Relaxed surfaces of KSrBi (Pnma)

Miller indices refer to the conventional cell with roughly a = 8.9 Å, b = 5.5 Å, c = 9.8 Å. A slab's termination, or an adsorbate's site, needn't be the most stable one. Unless it was free, the lattice is the bulk crystal's, which may come from another functional.

A (100) slab (8 Bi, 8 K and 8 Sr atoms), relaxed in r2SCAN+rVV10:
24
Lattice="5.5295 0 0 0 9.9042 0 0 0 33.2945" pbc="T T F"
K 1.382 1.88 8.021
Sr 1.382 5.838 9.094
Bi 4.147 3.917 9.487
Bi 1.382 8.902 10.245
Sr 4.147 0.735 10.782
K 4.147 6.69 12.008
K 1.382 3.134 12.282
Sr 1.382 9.084 13.595
Bi 4.147 0.992 14.174
Bi 1.382 5.914 14.643
Sr 4.147 4.139 15.267
K 4.147 8.111 16.532
K 1.382 1.793 16.763
Sr 1.382 5.765 18.028
Bi 4.147 3.99 18.652
Bi 1.382 8.912 19.121
Sr 4.147 0.82 19.699
K 4.147 6.771 21.013
K 1.382 3.214 21.287
Sr 1.382 9.169 22.513
Bi 4.147 1.002 23.049
Bi 1.382 5.988 23.808
Sr 4.147 4.066 24.2
K 4.147 8.024 25.274

A (101) slab (8 Bi, 8 K and 8 Sr atoms), relaxed in r2SCAN+rVV10:
24
Lattice="5.5295 0 0 0 13.3761 0 0 0 26.6781" pbc="T T F"
K 4.147 2.437 7.285
Bi 1.382 0.128 8.088
K 1.382 10.066 8.1
Sr 4.147 6.755 8.454
Bi 1.382 5.191 8.979
Sr 4.147 12.617 9.609
Sr 1.382 2.228 10.577
Bi 4.147 9.35 10.58
Sr 1.382 7.613 11.399
K 4.147 4.862 12.061
K 1.382 11.846 12.302
Bi 4.147 1.27 12.364
Bi 1.382 6.064 14.314
K 4.147 8.864 14.376
K 1.382 2.472 14.617
Sr 4.147 13.096 15.279
Sr 4.147 5.105 16.101
Bi 1.382 11.359 16.098
Sr 1.382 8.093 17.069
Bi 4.147 2.143 17.7
Sr 1.382 0.578 18.224
Bi 4.147 7.205 18.59
K 4.147 10.644 18.578
K 1.382 4.897 19.393

A (001) slab (8 Bi, 8 K and 8 Sr atoms), relaxed in r2SCAN+rVV10:
24
Lattice="5.5295 0 0 0 8.9903 0 0 0 33.954" pbc="T T F"
K 1.382 4.093 7.758
Bi 4.147 2.096 8.721
Sr 4.147 7.846 8.796
Sr 1.382 1.374 10.421
Bi 1.382 6.903 10.405
K 4.147 4.423 11.342
K 4.147 8.977 12.78
Bi 1.382 2.517 13.581
Sr 1.382 5.9 13.653
Sr 4.147 3.147 15.347
Bi 4.147 6.531 15.447
K 1.382 0.137 16.298
K 1.382 4.632 17.656
Bi 4.147 2.036 18.507
Sr 4.147 7.643 18.607
Sr 1.382 1.405 20.301
Bi 1.382 7.012 20.373
K 4.147 4.482 21.174
K 4.147 8.919 22.612
Bi 1.382 2.408 23.549
Sr 1.382 5.87 23.533
Sr 4.147 3.351 25.158
Bi 4.147 6.591 25.233
K 1.382 8.588 26.196

A (201) slab (12 Bi, 12 K and 12 Sr atoms), relaxed in r2SCAN+rVV10:
36
Lattice="5.5295 0 0 0 21.7531 0 0 0 26.9374" pbc="T T F"
Sr 4.147 21.439 7.744
Bi 1.382 19.85 8.009
Sr 1.382 16.629 8.156
K 1.382 3.123 8.381
K 1.382 12.697 8.841
Bi 1.382 6.47 9.347
Bi 4.147 15.093 9.333
K 4.147 8.912 9.603
Bi 4.147 1.708 10.487
Sr 4.147 5.132 10.52
K 4.147 18.602 10.59
Sr 1.382 21.553 10.875
Sr 4.147 12.867 11.89
Bi 1.382 11.022 12.027
K 1.382 15.659 12.28
Sr 1.382 7.683 12.378
K 1.382 3.607 12.898
Bi 1.382 19.186 13.182
Bi 4.147 6.283 13.756
K 4.147 0.109 14.04
Sr 4.147 17.785 14.559
K 4.147 9.809 14.658
Bi 4.147 14.447 14.911
Sr 1.382 12.601 15.047
Sr 4.147 3.916 16.062
K 1.382 6.866 16.347
Sr 1.382 20.337 16.417
Bi 1.382 2.007 16.451
K 1.382 16.556 17.334
Bi 1.382 10.376 17.605
Bi 4.147 18.998 17.59
K 4.147 12.772 18.096
K 4.147 0.592 18.556
Sr 4.147 8.839 18.782
Bi 4.147 5.619 18.928
Sr 1.382 4.03 19.194

A (011) slab (12 Bi, 12 K and 12 Sr atoms), relaxed in r2SCAN+rVV10:
36
Lattice="8.9903 0 0 0 11.3432 0 0 0 29.3545" pbc="T T F"
K 5.108 0.39 7.895
K 8.378 6.061 7.895
Sr 1.379 2.739 9.175
Bi 7.118 2.919 9.216
Sr 3.117 8.411 9.175
Bi 6.367 8.59 9.216
Bi 2.297 5.548 10.553
Sr 5.694 5.6 10.574
Bi 2.198 11.219 10.553
Sr 7.791 11.272 10.574
K 4.55 2.181 11.976
K 8.936 7.852 11.976
K 8.788 3.484 12.642
K 4.698 9.155 12.642
Sr 1.439 0.04 13.836
Sr 3.056 5.712 13.836
Bi 7.078 0.197 13.937
Bi 6.408 5.868 13.937
Bi 2.583 2.779 15.417
Bi 1.913 8.451 15.417
Sr 5.934 2.936 15.519
Sr 7.551 8.607 15.519
K 0.203 5.164 16.713
K 4.292 10.836 16.713
K 0.054 0.796 17.378
K 4.441 6.467 17.378
Sr 3.296 3.048 18.781
Bi 6.693 3.1 18.801
Sr 1.199 8.719 18.781
Bi 6.792 8.772 18.801
Bi 2.623 0.057 20.138
Bi 1.872 5.729 20.138
Sr 5.874 0.237 20.18
Sr 7.612 5.909 20.18
K 0.612 2.586 21.459
K 3.883 8.258 21.459
